Relaxed point defects in Ba3SeGe4 (Pnma)

Each is one defect in a periodic cell, named by the atoms that it adds and removes. Nearby atoms may have rearranged, and its site needn't be the most stable one. Unless it was free, the lattice is the bulk crystal's, which may come from another functional.

Se in place of one Ba atom (Ba23Ge32Se9, charge +2), relaxed in r2SCAN:
64
Lattice="-9.0505 0 8.8411 -9.0505 0 -8.8411 0 -12.9236 0" pbc="T T T"
Ge -9.088 -3.201 -7.145
Ba -6.901 -0.619 -6.735
Ba -11.41 -5.804 -6.454
Ba -11.433 -0.718 -6.437
Ba -9.55 -9.725 -5.328
Ge -13.041 -11.099 -4.862
Ge -12.998 -8.442 -4.918
Ge -6.189 -10.001 -4.629
Se -9.074 -12.872 -4.477
Se -9.013 -6.464 -4.425
Ge -11.954 -3.284 -4.069
Ge -5.094 -4.514 -3.951
Ge -4.983 -1.791 -3.969
Ba -8.54 -3.11 -3.6
Ge -13.466 -9.734 -2.798
Ge -4.063 -9.66 -2.797
Ba -6.639 -7.095 -2.349
Ba -11.272 -7.062 -2.16
Ba -11.104 -12.36 -2.088
Se -6.784 -10.594 -2.061
Ba -2.114 -12.369 -2.02
Ba -2.047 -7.101 -1.938
Ge -9.052 -9.488 -1.763
Ba -13.203 -3.254 -0.795
Ba -4.109 -3.215 -0.808
Ge -9.536 -4.807 -0.354
Ge -0.517 -4.564 -0.371
Ge -9.631 -2.101 -0.383
Ge -0.549 -1.941 -0.428
Ge -7.46 -3.434 -0.307
Ge -16.48 -3.214 -0.285
Se -13.572 -6.514 0.001
Se -4.513 -6.512 0.02
Se -13.549 -0.018 -0.008
Se -4.427 -0.08 0.054
Ge -10.618 -9.919 0.325
Ge -1.544 -9.742 0.283
Ge -17.473 -11.026 0.404
Ge -17.502 -8.395 0.396
Ge -8.719 -8.18 0.403
Ge -8.347 -10.805 0.544
Ba -4.884 -9.85 0.688
Ba -14.09 -9.723 0.766
Ge -9.18 -3.362 1.71
Ba -6.908 -0.741 1.905
Ba -15.975 -5.789 2.008
Ba -6.847 -5.925 2.139
Ba -11.488 -5.84 2.423
Ba -11.448 -0.734 2.378
Ge -4.629 -3.29 2.787
Ge -13.7 -3.239 2.793
Ba -9.5 -9.695 3.726
Ge -13.002 -11.067 4.008
Ge -6.113 -9.717 4.035
Ge -13.323 -8.284 4.005
Se -9.017 -0.023 4.345
Se -9.073 -6.504 4.449
Ge -11.962 -3.268 4.76
Ge -5.063 -4.59 4.912
Ge -5.056 -1.938 4.865
Ba -8.611 -3.258 5.295
Ba -6.632 -12.29 6.427
Ba -6.644 -7.195 6.466
Ge -8.958 -9.736 7.148

Se in place of one Ba atom (Ba23Ge32Se9, charge -2), loosely relaxed in r2SCAN:
64
Lattice="-9.0505 0 8.8411 -9.0505 0 -8.8411 0 -12.9236 0" pbc="T T T"
Ge -8.876 -3.234 -7.108
Ba -11.407 -5.734 -6.463
Ba -11.402 -0.734 -6.456
Ba -9.468 -9.69 -5.286
Ge -12.942 -11.016 -4.92
Ge -12.93 -8.397 -4.943
Ge -5.979 -9.711 -4.597
Se -9.005 -12.888 -4.407
Se -9.004 -6.502 -4.414
Ge -11.966 -3.237 -4.161
Ge -5.095 -4.551 -4.025
Ge -5.098 -1.929 -4.015
Ba -8.539 -3.24 -3.592
Ge -13.374 -9.686 -2.814
Ge -4.126 -9.69 -2.532
Ba -6.548 -12.164 -2.381
Ba -15.611 -12.145 -2.35
Ba -15.617 -7.22 -2.365
Ba -6.54 -7.23 -2.398
Ba -11.132 -12.201 -1.99
Ba -11.131 -7.192 -1.997
Ge -8.929 -9.692 -1.655
Ba -13.101 -3.222 -0.934
Ba -4.113 -3.222 -0.893
Ge -9.617 -1.928 -0.453
Ge -9.604 -4.546 -0.442
Ge -0.481 -4.567 -0.346
Ge -16.42 -3.194 -0.293
Ge -7.447 -3.222 -0.312
Ge -0.558 -1.968 -0.348
Se -13.501 -6.29 -0.11
Se -13.492 -0.172 -0.093
Se -4.499 -6.42 0.001
Se -4.495 -0.034 0.01
Ge -1.814 -9.673 0.14
Ge -17.836 -11.074 0.206
Ge -17.843 -8.28 0.21
Ge -10.626 -9.692 0.333
Ge -8.411 -10.984 0.436
Ge -8.422 -8.376 0.424
Ba -5.042 -9.696 0.843
Ge -9.121 -3.228 1.658
Se -15.907 -9.74 1.762
Ba -15.87 -6.189 2
Ba -6.913 -5.738 1.985
Ba -6.914 -0.707 1.996
Ba -15.845 -0.246 2.024
Ba -11.468 -5.8 2.365
Ba -11.445 -0.674 2.372
Ge -13.656 -3.23 2.715
Ge -4.561 -3.23 2.696
Ba -9.486 -9.685 3.553
Ge -12.885 -10.99 4.13
Ge -6.049 -9.692 4.102
Ge -12.885 -8.421 4.112
Se -8.973 -6.44 4.395
Se -8.964 -0.015 4.413
Ge -11.965 -3.238 4.698
Ge -5.094 -4.536 4.792
Ge -5.078 -1.906 4.787
Ba -8.574 -3.231 5.346
Ba -11.171 -12.413 6.733
Ba -11.211 -6.947 6.685
Ge -9.181 -9.674 6.996

Se in place of one Ba atom (Ba23Ge32Se9, charge -4), loosely relaxed in r2SCAN:
64
Lattice="-9.0505 0 8.8411 -9.0505 0 -8.8411 0 -12.9236 0" pbc="T T T"
Ge -8.987 -3.134 -7.162
Ba -11.393 -0.634 -6.512
Ba -11.47 -5.695 -6.428
Ba -9.373 -9.651 -5.284
Ge -12.969 -10.997 -4.88
Ge -12.927 -8.389 -4.884
Ge -6.031 -9.575 -4.581
Se -9.062 -12.865 -4.395
Se -9.074 -6.42 -4.391
Ge -12.038 -3.131 -4.237
Ge -5.185 -4.495 -3.989
Ge -5.114 -1.877 -4.036
Ba -8.611 -3.176 -3.598
Ge -13.457 -9.691 -2.769
Ba -6.597 -12.1 -2.429
Ge -4.536 -9.577 -2.412
Ba -6.591 -7.116 -2.35
Ba -15.674 -7.243 -2.308
Ba -2.271 -12.139 -2.161
Ba -11.173 -7.251 -1.974
Ba -2.162 -7.153 -1.91
Ba -11.246 -12.154 -1.846
Ge -8.925 -9.655 -1.636
Ba -13.02 -3.56 -1.054
Ba -4.091 -3.214 -0.885
Se -13.774 -0.706 -0.617
Ge -9.661 -1.987 -0.465
Ge -9.612 -4.616 -0.444
Ge -16.5 -3.267 -0.353
Ge -0.529 -1.86 -0.431
Ge -0.66 -4.484 -0.346
Ge -7.476 -3.27 -0.312
Se -13.578 -6.528 0.012
Se -4.554 -0.024 -0.003
Se -4.527 -6.344 0.071
Ge -1.701 -9.735 0.289
Ge -17.585 -10.952 0.445
Ge -10.653 -9.57 0.36
Ge -17.653 -8.361 0.427
Ge -8.345 -8.364 0.417
Ge -8.51 -10.973 0.46
Ba -5.015 -9.64 0.831
Se -13.234 -11.154 1.468
Ge -9.172 -3.278 1.648
Ba -15.968 -5.873 2.004
Ba -6.958 -5.768 2.027
Ba -6.989 -0.722 1.971
Ba -15.692 -0.337 1.957
Ba -11.531 -0.693 2.31
Ba -11.544 -5.888 2.451
Ge -4.602 -3.199 2.606
Ge -13.688 -3.252 2.726
Ba -9.527 -9.685 3.543
Ge -12.987 -10.934 3.956
Ge -6.071 -9.646 4.102
Ge -12.88 -8.4 4.289
Se -9.09 -0.013 4.372
Se -9.042 -6.457 4.486
Ge -5.125 -4.528 4.696
Ge -12.029 -3.253 4.701
Ge -5.186 -1.9 4.709
Ba -8.669 -3.229 5.331
Ba -6.703 -12.124 6.402
Ge -9.072 -9.695 7.181

Se in place of one Ba atom (Ba23Ge32Se9, charge -1, atomic moments summing to 0.5 μB), relaxed in r2SCAN:
64
Lattice="-9.0505 0 8.8411 -9.0505 0 -8.8411 0 -12.9236 0" pbc="T T T"
Ge -8.782 -11.131 -8.559
Ge -8.919 -3.255 -7.123
Ba -11.413 -5.753 -6.452
Ba -11.409 -0.721 -6.447
Ba -9.457 -9.694 -5.289
Ge -12.939 -11.016 -4.912
Ge -12.923 -8.397 -4.933
Ge -6.099 -9.707 -4.763
Se -9 -12.898 -4.422
Se -9.001 -6.499 -4.424
Ge -11.967 -3.238 -4.162
Ge -5.091 -4.534 -3.999
Ge -5.075 -1.911 -4.011
Ba -8.566 -3.241 -3.588
Ge -13.367 -9.685 -2.803
Ge -4.145 -9.689 -2.572
Ba -6.597 -12.195 -2.379
Ba -15.588 -12.147 -2.351
Ba -15.592 -7.208 -2.36
Ba -6.592 -7.197 -2.384
Ba -11.131 -12.203 -1.989
Ba -11.13 -7.191 -1.995
Ge -8.919 -9.692 -1.64
Ba -13.089 -3.228 -0.94
Ba -4.114 -3.221 -0.872
Ge -9.607 -1.929 -0.459
Ge -0.506 -4.565 -0.365
Ge -9.587 -4.548 -0.447
Ge -0.539 -1.956 -0.358
Ge -16.429 -3.231 -0.305
Ge -7.433 -3.219 -0.312
Se -13.491 -6.284 -0.098
Se -13.492 -0.179 -0.089
Se -4.498 -6.426 -0.009
Se -4.491 -0.021 -0.001
Ge -10.625 -9.691 0.341
Ge -1.76 -9.648 0.25
Ge -17.801 -8.224 0.288
Ge -8.422 -8.377 0.445
Ge -8.412 -10.985 0.456
Ba -5.015 -9.694 0.857
Se -15.784 -9.758 1.528
Ge -9.104 -3.225 1.654
Ba -15.855 -6.076 2.002
Ba -6.902 -5.746 2.001
Ba -6.903 -0.695 2.012
Ba -15.872 -0.409 1.985
Ba -11.435 -5.807 2.341
Ba -11.438 -0.66 2.359
Ge -13.635 -3.236 2.73
Ge -4.562 -3.23 2.697
Ba -9.449 -9.682 3.568
Ge -13.001 -11 4.117
Ge -6.042 -9.688 4.113
Ge -13.026 -8.373 4.106
Se -8.976 -12.919 4.429
Se -8.983 -6.458 4.413
Ge -11.953 -3.238 4.707
Ge -5.095 -4.536 4.792
Ge -5.078 -1.907 4.789
Ba -8.558 -3.234 5.321
Ba -11.198 -12.408 6.717
Ba -11.23 -6.962 6.68
Ge -9.112 -9.665 7.096

Se in place of one Ge atom (Ba24Ge31Se9, charge +2), loosely relaxed in r2SCAN:
64
Lattice="-9.0505 0 8.8411 -9.0505 0 -8.8411 0 -12.9236 0" pbc="T T T"
Ge -9.051 -3.4 -7.123
Ba -11.481 -5.759 -6.402
Ba -11.494 -0.812 -6.393
Ba -9.498 -9.677 -5.273
Ge -12.983 -11.037 -4.835
Ge -6.1 -9.717 -4.786
Ge -12.947 -8.416 -4.844
Se -9.038 0.001 -4.492
Se -9.047 -6.504 -4.4
Ge -12.019 -3.257 -4.11
Ge -5.059 -1.928 -3.97
Ge -5.104 -4.533 -3.931
Ba -8.655 -3.264 -3.51
Ge -4.456 -9.674 -2.788
Ge -13.457 -9.702 -2.739
Ba -6.628 -12.243 -2.418
Ba -6.668 -7.182 -2.365
Ba -15.572 -7.091 -2.441
Ba -11.152 -12.274 -2.027
Ba -2.108 -12.182 -1.983
Ba -11.134 -7.18 -1.989
Ge -8.959 -9.732 -1.692
Ba -13.144 -3.233 -0.863
Ba -4.242 -3.198 -0.823
Ge -9.638 -4.559 -0.394
Ge -0.836 -2.436 -0.443
Ge -9.706 -1.949 -0.396
Ge -16.512 -3.28 -0.287
Ge -7.509 -3.197 -0.291
Se -13.625 -12.91 0.015
Se -4.481 -12.892 0.026
Se -13.549 -6.481 0.013
Se -4.49 -6.513 0.033
Ge -1.671 -9.349 0.243
Se -17.678 -10.848 0.278
Ge -10.592 -9.74 0.286
Ge -17.776 -7.765 0.306
Ge -8.419 -11.023 0.404
Ge -8.447 -8.403 0.396
Ba -13.87 -9.701 0.847
Ba -5.042 -9.714 0.891
Ge -9.124 -3.232 1.697
Ba -6.937 -5.767 1.989
Ba -6.947 -0.685 2.032
Ba -15.926 -0.79 2.069
Ba -15.822 -5.796 2.184
Ba -11.395 -5.78 2.333
Ba -11.441 -0.711 2.422
Ge -13.568 -3.27 2.801
Ge -4.641 -3.238 2.754
Ba -9.455 -9.7 3.5
Ge -12.973 -8.423 3.927
Ge -12.974 -11.033 3.994
Ge -6.084 -9.685 4.137
Se -9.008 -6.51 4.41
Se -9.052 -12.907 4.5
Ge -11.951 -3.269 4.795
Ge -5.098 -1.884 4.838
Ge -5.166 -4.49 4.855
Ba -8.568 -3.254 5.285
Ba -6.582 -12.193 6.4
Ba -11.448 -6.765 6.49
Ge -9.07 -9.326 7.137
Ge -9.325 -4.993 8.543

Se in place of one Ge atom (Ba24Ge31Se9, charge -2), loosely relaxed in r2SCAN:
64
Lattice="-9.0505 0 8.8411 -9.0505 0 -8.8411 0 -12.9236 0" pbc="T T T"
Ge -9.17 -3.26 -7.158
Ba -11.505 -5.731 -6.371
Ba -11.51 -0.683 -6.425
Ba -9.392 -9.668 -5.206
Ge -12.942 -10.971 -4.838
Ge -12.92 -8.366 -4.802
Ge -5.988 -9.614 -4.724
Se -9.06 -6.417 -4.392
Se -9.071 -0.018 -4.428
Ge -12.078 -3.187 -4.145
Ge -5.182 -4.55 -3.978
Ge -5.194 -1.931 -4.021
Ba -8.694 -3.23 -3.507
Ge -13.461 -9.691 -2.727
Ge -4.426 -9.652 -2.71
Ba -6.629 -12.115 -2.449
Ba -6.596 -7.182 -2.372
Ba -2.084 -12.185 -2.004
Ba -11.122 -12.149 -1.951
Ba -2.068 -7.18 -2
Ge -8.811 -9.632 -1.885
Ba -11.012 -7.291 -1.862
Ba -13.179 -3.272 -0.917
Ba -4.15 -3.199 -0.884
Ge -0.654 -4.555 -0.41
Ge -9.71 -4.534 -0.378
Ge -9.709 -1.919 -0.398
Ge -0.625 -1.941 -0.414
Ge -16.569 -3.281 -0.301
Ge -7.533 -3.235 -0.304
Se -13.717 -0.151 -0.09
Se -4.533 -12.887 -0.01
Se -13.547 -6.539 0.047
Se -4.425 -6.376 0.007
Ge -8.489 -10.83 0.246
Ge -8.316 -8.314 0.235
Ge -1.53 -9.694 0.33
Ge -17.449 -10.988 0.434
Ge -17.461 -8.383 0.433
Ba -13.928 -9.789 0.909
Ba -4.965 -9.604 0.852
Se -10.896 -10.918 0.961
Ge -9.141 -3.218 1.697
Ba -7.029 -5.861 1.897
Ba -7.039 -0.62 1.918
Ba -15.999 -5.784 2.045
Ba -16.051 -0.751 1.987
Ba -11.556 -0.742 2.433
Ba -11.453 -5.746 2.451
Ge -4.68 -3.209 2.701
Ge -13.696 -3.276 2.754
Ba -9.402 -9.629 3.421
Ge -12.776 -8.461 4.005
Ge -12.917 -11.034 4.093
Ge -6.056 -9.652 4.13
Se -9.065 0.001 4.415
Se -9.019 -6.412 4.463
Ge -12.067 -3.241 4.741
Ge -5.192 -4.521 4.787
Ge -5.207 -1.905 4.792
Ba -8.654 -3.226 5.285
Ba -6.631 -12.19 6.38
Ba -6.589 -7.158 6.435
Ge -8.93 -9.683 7.176

Se in place of one Ge atom (Ba24Ge31Se9, charge -4), relaxed in r2SCAN:
64
Lattice="-9.0505 0 8.8411 -9.0505 0 -8.8411 0 -12.9236 0" pbc="T T T"
Ge -9.145 -3.217 -7.124
Ba -9.516 -9.682 -5.546
Ge -12.923 -10.978 -4.788
Ge -6.02 -9.661 -4.797
Ge -12.93 -8.389 -4.802
Se -9.064 -6.343 -4.516
Se -9.08 -0.093 -4.5
Ge -12.065 -3.244 -4.152
Ge -5.141 -4.542 -4.034
Ge -5.166 -1.904 -4.015
Ba -8.669 -3.225 -3.545
Ge -13.429 -9.68 -2.68
Ge -4.564 -9.697 -2.663
Se -8.919 -9.658 -2.632
Ba -15.599 -12.172 -2.427
Ba -6.805 -7.304 -2.366
Ba -15.612 -7.203 -2.422
Ba -6.843 -12.049 -2.318
Ba -2.149 -12.225 -2.007
Ba -2.136 -7.184 -2.018
Ba -10.923 -11.949 -1.882
Ba -10.956 -7.378 -1.945
Ba -13.118 -3.21 -0.899
Ba -4.214 -3.229 -0.907
Ge -9.728 -4.549 -0.436
Ge -0.623 -4.534 -0.372
Ge -9.678 -1.922 -0.433
Ge -0.633 -1.914 -0.381
Ge -7.533 -3.274 -0.301
Ge -16.554 -3.214 -0.271
Se -13.515 -12.917 -0.015
Se -13.539 -6.436 -0.022
Se -4.535 -6.44 -0.017
Se -4.566 -0.022 0.009
Ge -1.572 -9.703 0.162
Ge -17.45 -10.973 0.307
Ge -17.486 -8.375 0.295
Ge -10.595 -9.537 0.585
Ge -8.606 -11.092 0.723
Ge -8.31 -8.543 0.657
Ba -13.748 -9.68 0.902
Ba -5.116 -9.695 0.894
Ge -9.178 -3.256 1.665
Ba -7.053 -5.896 1.963
Ba -15.978 -5.757 1.988
Ba -15.978 -0.664 2.001
Ba -7.064 -0.634 1.984
Ba -11.428 -5.887 2.419
Ba -2.493 -5.737 2.421
Ba -11.345 -0.546 2.38
Ba -2.509 -0.739 2.451
Ge -4.724 -3.258 2.724
Ge -13.598 -3.196 2.73
Ba -9.403 -9.707 3.637
Ge -12.919 -11.033 4.119
Ge -6.066 -9.687 4.128
Ge -12.795 -8.48 4.096
Se -9.03 -6.368 4.538
Se -9.026 -0.11 4.588
Ge -12.02 -3.198 4.736
Ge -5.175 -4.55 4.841
Ge -5.176 -1.929 4.82
Ba -8.629 -3.243 5.341
Ge -8.946 -9.696 7.048

Se in place of one Ge atom (Ba24Ge31Se9, charge +1, atomic moments summing to 0.5 μB), relaxed in r2SCAN:
64
Lattice="-9.0505 0 8.8411 -9.0505 0 -8.8411 0 -12.9236 0" pbc="T T T"
Ge -8.705 -7.829 -8.487
Ge -9.133 -3.338 -7.171
Ba -11.475 -5.768 -6.406
Ba -11.472 -0.767 -6.425
Ba -9.447 -9.669 -5.302
Ge -12.982 -11.033 -4.815
Ge -6.082 -9.713 -4.771
Ge -12.947 -8.413 -4.824
Se -9.034 -12.918 -4.463
Se -9.045 -6.48 -4.395
Ge -12.021 -3.236 -4.108
Ge -5.094 -4.546 -3.956
Ge -5.111 -1.938 -3.979
Ba -8.648 -3.251 -3.528
Ge -4.434 -9.679 -2.782
Ge -13.486 -9.701 -2.725
Ba -6.608 -12.231 -2.424
Ba -6.644 -7.177 -2.39
Ba -15.616 -7.09 -2.408
Ba -11.15 -12.253 -2.019
Ba -2.091 -12.207 -1.983
Ba -11.136 -7.176 -1.993
Ge -8.95 -9.716 -1.691
Ba -13.165 -3.226 -0.872
Ba -4.124 -3.208 -0.835
Ge -0.473 -4.828 -0.364
Ge -9.631 -4.557 -0.396
Ge -0.673 -2.094 -0.433
Ge -9.687 -1.947 -0.405
Ge -16.541 -3.301 -0.304
Ge -7.487 -3.205 -0.297
Se -13.614 -12.912 0.01
Se -4.498 -12.9 0.014
Se -13.547 -6.465 0.016
Se -4.507 -6.502 0.024
Se -17.783 -11.279 0.276
Ge -10.588 -9.725 0.291
Ge -1.584 -9.465 0.291
Ge -8.409 -11.008 0.405
Ge -8.436 -8.391 0.399
Ba -13.915 -9.689 0.852
Ba -4.996 -9.714 0.892
Ge -9.118 -3.227 1.691
Ba -6.941 -5.754 2
Ba -15.988 -0.789 2.008
Ba -6.94 -0.692 2.021
Ba -15.899 -5.754 2.119
Ba -11.425 -5.752 2.374
Ba -11.461 -0.709 2.415
Ge -4.618 -3.225 2.746
Ge -13.611 -3.248 2.78
Ba -9.456 -9.698 3.514
Ge -12.972 -8.399 3.94
Ge -12.951 -11.012 3.988
Ge -6.085 -9.684 4.133
Se -9.018 -6.508 4.411
Se -9.05 -12.906 4.453
Ge -5.162 -4.499 4.84
Ge -11.976 -3.228 4.767
Ge -5.12 -1.891 4.831
Ba -8.62 -3.25 5.309
Ba -6.617 -12.213 6.417
Ba -11.344 -6.919 6.595
Ge -8.95 -9.474 7.272

Se in place of one Ge atom (Ba24Ge31Se9, charge -1, atomic moments summing to 0.4 μB), relaxed in r2SCAN:
64
Lattice="-9.0505 0 8.8411 -9.0505 0 -8.8411 0 -12.9236 0" pbc="T T T"
Ge -9.165 -3.254 -7.159
Ba -11.5 -5.729 -6.385
Ba -11.502 -0.69 -6.428
Ba -9.413 -9.673 -5.262
Ge -12.933 -10.984 -4.832
Ge -12.907 -8.378 -4.812
Ge -6.029 -9.64 -4.717
Se -9.051 -6.429 -4.411
Se -9.072 -0.004 -4.422
Ge -12.068 -3.192 -4.139
Ge -5.182 -4.532 -3.992
Ge -5.193 -1.923 -4.019
Ba -8.685 -3.228 -3.527
Ge -13.445 -9.69 -2.725
Ge -4.45 -9.667 -2.7
Ba -6.633 -12.165 -2.433
Ba -6.564 -7.131 -2.415
Ba -11.129 -12.174 -1.956
Ba -2.088 -12.197 -2.004
Ba -2.072 -7.183 -1.995
Ba -11.052 -7.223 -1.941
Ge -8.78 -9.595 -1.825
Ba -13.199 -3.262 -0.91
Ba -4.144 -3.202 -0.88
Ge -0.66 -4.552 -0.403
Ge -9.706 -4.534 -0.391
Ge -9.711 -1.931 -0.403
Ge -0.629 -1.94 -0.415
Ge -16.574 -3.276 -0.305
Ge -7.53 -3.234 -0.307
Se -13.705 -0.139 -0.081
Se -4.536 -12.892 -0.007
Se -13.528 -6.539 0.041
Se -4.454 -6.397 0.007
Ge -8.303 -8.339 0.229
Ge -8.461 -10.857 0.293
Ge -1.531 -9.696 0.316
Ge -17.45 -10.987 0.423
Ge -17.462 -8.383 0.418
Ba -13.923 -9.787 0.91
Ba -4.927 -9.632 0.859
Se -10.864 -10.913 0.96
Ge -9.154 -3.222 1.69
Ba -6.997 -5.804 1.937
Ba -7.018 -0.647 1.943
Ba -15.999 -5.779 2.02
Ba -16.051 -0.736 1.985
Ba -11.56 -0.733 2.437
Ba -11.486 -5.724 2.475
Ge -13.706 -3.251 2.75
Ge -4.664 -3.211 2.708
Ba -9.413 -9.65 3.474
Ge -12.839 -8.448 4.023
Ge -12.954 -11.036 4.096
Ge -6.043 -9.659 4.136
Se -9.031 -6.429 4.442
Se -9.066 -0.001 4.415
Ge -12.067 -3.227 4.739
Ge -5.181 -4.523 4.794
Ge -5.199 -1.911 4.798
Ba -8.661 -3.225 5.296
Ba -6.627 -12.198 6.385
Ba -6.59 -7.158 6.433
Ge -8.934 -9.689 7.167

Se in place of one Ge atom (Ba24Ge31Se9, charge -3, atomic moments summing to 0.4 μB), loosely relaxed in r2SCAN:
64
Lattice="-9.0505 0 8.8411 -9.0505 0 -8.8411 0 -12.9236 0" pbc="T T T"
Ge -9.164 -3.181 -7.133
Ba -11.563 -0.742 -6.347
Ba -9.49 -9.656 -5.485
Ge -12.9 -10.984 -4.767
Ge -5.99 -9.679 -4.781
Ge -12.919 -8.391 -4.802
Se -9.058 -6.323 -4.523
Se -9.085 -0.034 -4.448
Ge -12.089 -3.284 -4.158
Ge -5.174 -4.507 -4.046
Ge -5.165 -1.881 -4.002
Ba -8.698 -3.205 -3.536
Ge -13.428 -9.671 -2.679
Ge -4.531 -9.717 -2.66
Se -8.826 -9.554 -2.546
Ba -6.674 -7.23 -2.496
Ba -15.586 -12.191 -2.415
Ba -6.837 -12.046 -2.256
Ba -2.15 -12.221 -1.977
Ba -2.102 -7.194 -2.021
Ba -10.985 -7.333 -1.948
Ba -10.921 -11.893 -1.809
Ba -13.136 -3.193 -0.909
Ba -4.213 -3.226 -0.903
Ge -9.746 -4.563 -0.414
Ge -0.618 -4.526 -0.373
Ge -9.691 -1.93 -0.426
Ge -0.685 -1.913 -0.392
Ge -7.549 -3.274 -0.303
Ge -16.577 -3.147 -0.286
Se -13.515 -12.902 0.002
Se -4.532 -6.454 -0.042
Se -13.568 -6.417 -0.034
Se -4.572 -0.022 0.042
Ge -1.541 -9.7 0.204
Ge -8.254 -8.784 0.213
Ge -17.414 -10.948 0.348
Ge -17.476 -8.351 0.315
Ge -10.602 -9.436 0.673
Ge -8.708 -11.181 0.794
Ba -13.766 -9.661 0.906
Ba -5.01 -9.714 0.902
Ge -9.18 -3.259 1.673
Ba -7.103 -5.946 1.864
Ba -16.018 -5.697 1.944
Ba -7.052 -0.67 2.024
Ba -15.98 -0.633 2.034
Ba -11.505 -5.854 2.443
Ba -2.49 -5.751 2.405
Ba -11.361 -0.593 2.4
Ge -4.727 -3.278 2.704
Ge -13.629 -3.165 2.73
Ba -9.381 -9.724 3.661
Ge -12.93 -11.084 4.131
Ge -6.045 -9.709 4.123
Ge -12.741 -8.536 4.092
Se -9.031 -6.419 4.458
Se -9.034 -0.108 4.605
Ge -12.038 -3.199 4.734
Ge -5.208 -4.579 4.803
Ge -5.195 -1.964 4.805
Ba -8.65 -3.268 5.326
Ba -6.568 -7.208 6.394
Ge -8.93 -9.702 7.082
